Relaxed structures from a DFT study of one Mn atom on free-standing graphene with a divacancy whose 4 rim atoms are replaced by N

They can include metastable forms and reference structures, such as a clean host or a free molecule. Learned potentials proposed many of the starting structures, and made any amorphous part.

A slab (C66MnN4, net moment 1 μB), relaxed in r2SCAN+rVV10:
71
Lattice="14.7285 0 0 -7.3642 12.7552 0 0 0 14" pbc="T T F"
Mn 14.727 0 6.981
C 9.227 0.34 6.988
C 11.72 0.285 6.985
C 4.269 0.38 6.992
C 6.745 0.356 6.993
N 1.846 0.461 6.985
C 11.75 1.718 6.988
N -0.526 1.83 6.984
C 1.88 1.839 6.988
C 4.31 1.796 6.996
C 6.77 1.77 7
C 9.248 1.756 6.994
C 10.496 2.443 6.995
C 0.65 2.549 6.987
C 3.092 2.525 6.995
C 5.541 2.485 7.003
C 8.01 2.469 7.002
C 12.976 2.462 6.988
C -1.808 3.889 6.995
C 0.638 3.941 6.993
C 3.084 3.932 7.002
C 5.54 3.901 7.011
C 8.002 3.883 7.011
C 10.467 3.867 7.002
C -0.602 4.631 6.996
C 1.861 4.638 7
C 4.314 4.616 7.01
C 6.768 4.596 7.016
C 9.231 4.584 7.011
C 11.682 4.594 7.001
C -3.066 6.021 7.005
C -0.621 6.042 7
C 1.838 6.045 7.004
C 4.297 6.022 7.014
C 6.756 6.006 7.019
C 9.216 6.007 7.013
C -1.855 6.749 7.002
C 0.606 6.749 7.002
C 3.064 6.733 7.009
C 5.523 6.711 7.017
C 7.982 6.714 7.016
C 10.428 6.735 7.009
C 3.048 8.14 7.004
C 5.5 8.117 7.01
C 7.963 8.124 7.01
C -4.321 8.162 7.005
C -1.87 8.172 7.001
C 0.594 8.16 7
C 4.277 8.823 7.003
C 6.723 8.814 7.005
C -3.105 8.889 7.001
C -0.64 8.873 6.999
C 1.822 8.855 6.999
C 9.169 8.867 7.003
C 4.269 10.231 6.993
C 6.711 10.207 6.994
C -5.615 10.294 6.994
C -3.135 10.313 6.995
C -0.648 10.287 6.994
C 1.821 10.271 6.992
C 5.481 10.917 6.99
N 7.887 10.925 6.988
C -4.389 11.037 6.992
C -1.887 11 6.993
C 0.592 10.986 6.99
C 3.052 10.959 6.989
N 5.516 12.295 6.984
C -1.865 12.415 6.992
C 0.617 12.399 6.989
C 3.092 12.375 6.986
C -4.358 12.471 6.989

A slab (C66N4), relaxed in r2SCAN+rVV10:
70
Lattice="14.7285 0 0 -7.3642 12.7552 0 0 0 14" pbc="T T F"
N 1.866 0.426 6.858
C 1.864 1.747 6.883
N -0.568 1.832 6.85
C 0.576 2.491 6.884
C 3.076 2.496 6.943
C 12.98 2.475 6.933
C -4.351 12.481 6.944
C 9.216 0.342 7.016
C 4.283 0.378 6.966
C 6.749 0.355 6.998
C 11.739 1.725 6.992
C 4.301 1.789 6.954
C 6.768 1.772 6.981
C 9.241 1.753 6.997
C 10.501 2.44 6.986
C 5.54 2.487 6.966
C 8.007 2.467 6.982
C -1.818 3.901 6.965
C 0.619 3.914 6.957
C 3.075 3.91 6.968
C 5.535 3.896 6.969
C 7.997 3.885 6.973
C 10.466 3.874 6.974
C -0.606 4.621 6.973
C 1.844 4.62 6.98
C 4.3 4.608 6.977
C 6.767 4.596 6.973
C 9.23 4.586 6.975
C 11.675 4.601 6.982
C -3.071 6.025 7
C -0.621 6.043 7.005
C 1.836 6.03 7.007
C 4.293 6.024 6.995
C 6.757 6.013 6.987
C 9.213 6.007 6.988
C -1.854 6.749 7.015
C 0.602 6.743 7.019
C 3.065 6.732 7.012
C 5.523 6.726 6.999
C 7.979 6.713 6.998
C 10.43 6.731 7.002
C 3.058 8.148 7.032
C 5.514 8.136 7.025
C 7.964 8.135 7.028
C -4.316 8.156 7.019
C -1.872 8.17 7.03
C 0.592 8.16 7.036
C 4.284 8.846 7.039
C 6.739 8.842 7.046
C -3.107 8.882 7.03
C -0.638 8.871 7.036
C 1.824 8.86 7.041
C 9.177 8.855 7.035
C -3.142 10.317 7.02
C -0.648 10.289 7.03
C 1.819 10.269 7.046
C -4.38 11.031 7.011
C -1.883 11.003 7.013
C 0.591 10.984 7.033
C -1.858 12.414 6.996
C 0.61 12.401 7.016
C 3.076 12.378 7.044
C 11.71 0.275 7.061
C -5.621 10.281 7.068
C 4.282 10.26 7.064
C 6.782 10.265 7.117
N 7.927 10.924 7.15
C 3.058 10.967 7.056
C 5.494 11.009 7.12
N 5.493 12.33 7.144
